Relaxed point defects in MnAl4Co2Fe (R-3m)

Each is one defect in a periodic cell, named by the atoms that it adds and removes. Nearby atoms may have rearranged, and its site needn't be the most stable one. Unless it was free, the lattice is the bulk crystal's, which may come from another functional.

One Mn vacancy (Al48Co24Fe12Mn11, net moment 4.9 μB), relaxed in r2SCAN:
95
Lattice="6.0478 -1.0904 -6.668 0 -2.1808 -13.336 0 9.9267 -26.8836" pbc="T T T"
Al 6.042 6.612 -44.349
Co 6.032 6.598 -41.836
Mn 4.032 7.715 -40.286
Al 1.981 6.577 -39.293
Co 4.032 5.335 -38.587
Al 4.032 7.732 -37.676
Fe 2.01 6.511 -36.876
Al 4.032 5.324 -36.062
Co 4.032 7.766 -35.154
Co 6.045 4.112 -35.043
Al 2.027 6.5 -34.461
Al 6.037 6.5 -34.461
Mn 0.029 5.277 -33.439
Mn 4.032 5.27 -33.441
Al 4.032 7.626 -32.61
Al 0.035 7.668 -32.625
Al 2.029 3.971 -32.52
Al 6.035 3.971 -32.52
Co 2.018 6.371 -31.916
Co 6.046 6.371 -31.916
Co 4.032 2.741 -31.817
Al 2.022 8.793 -31.013
Al 0.001 5.204 -30.859
Al 4.032 5.166 -30.86
Fe 0.006 7.602 -30.208
Fe 4.032 7.569 -30.201
Fe 2.01 3.987 -30.089
Al 2.016 6.379 -29.395
Al 4.032 2.79 -29.329
Co 2.031 8.779 -28.5
Co 4.032 5.156 -28.377
Al 4.032 7.523 -27.792
Al 1.992 3.972 -27.669
Mn 1.987 6.368 -26.771
Mn 4.032 2.745 -26.738
Al 4.032 5.128 -25.858
Al 2.036 1.58 -25.754
Al 6.027 1.58 -25.754
Co 4.032 0.369 -25.128
Co 2.027 3.914 -25.135
Co 6.037 3.914 -25.135
Al 6.047 -0.829 -24.16
Al 2.015 6.295 -24.191
Al 0.012 2.716 -24.125
Al 4.032 2.74 -24.13
Fe 0.006 5.077 -23.421
Fe 4.032 5.121 -23.434
Fe 2.038 1.538 -23.349
Fe 6.026 1.538 -23.349
Al 2.024 3.915 -22.65
Al 6.039 3.915 -22.65
Al 0 7.469 -22.727
Al 4.032 0.334 -22.612
Co 4.032 2.779 -21.686
Co 2.019 6.293 -21.707
Co 0.034 2.672 -21.628
Al 0.024 5.063 -21.001
Al 4.032 5.088 -21.009
Al 2.203 1.376 -20.936
Al 5.86 1.376 -20.936
Mn 5.992 -3.195 -20.091
Mn 0.046 0.353 -20.084
Mn 2.047 3.742 -20.061
Mn 6.017 3.742 -20.061
Al 2.146 -0.809 -19.209
Al 5.918 -0.809 -19.209
Al 4.032 2.447 -19.178
Co 4.032 -2.166 -18.437
Co 1.944 1.497 -18.435
Al 4.032 0.263 -17.561
Al 2.004 3.807 -17.457
Fe 2.041 -0.93 -16.786
Fe 6.023 -0.93 -16.786
Fe 4.032 2.607 -16.756
Al 4.032 -2.13 -15.986
Al 2.014 1.425 -16.001
Co 0.069 0.206 -15.055
Co 4.032 0.258 -15.036
Co 1.982 3.763 -14.96
Al 4.032 2.583 -14.352
Al 2.037 -0.95 -14.341
Al 6.027 -0.95 -14.341
Mn 1.97 1.443 -13.416
Al 4.032 0.19 -12.495
Co 1.991 -0.976 -11.827
Co 0.072 2.588 -11.767
Al 2.017 1.352 -10.824
Fe 4.032 0.174 -10.059
Al 1.999 -1.025 -9.335
Al 0.002 2.515 -9.333
Co 1.947 1.297 -8.387
Al 4.032 0.36 -7.613
Mn 2.072 -1.014 -6.755
Co 0.025 0.114 -5.159
Al 0.017 0.066 -2.667
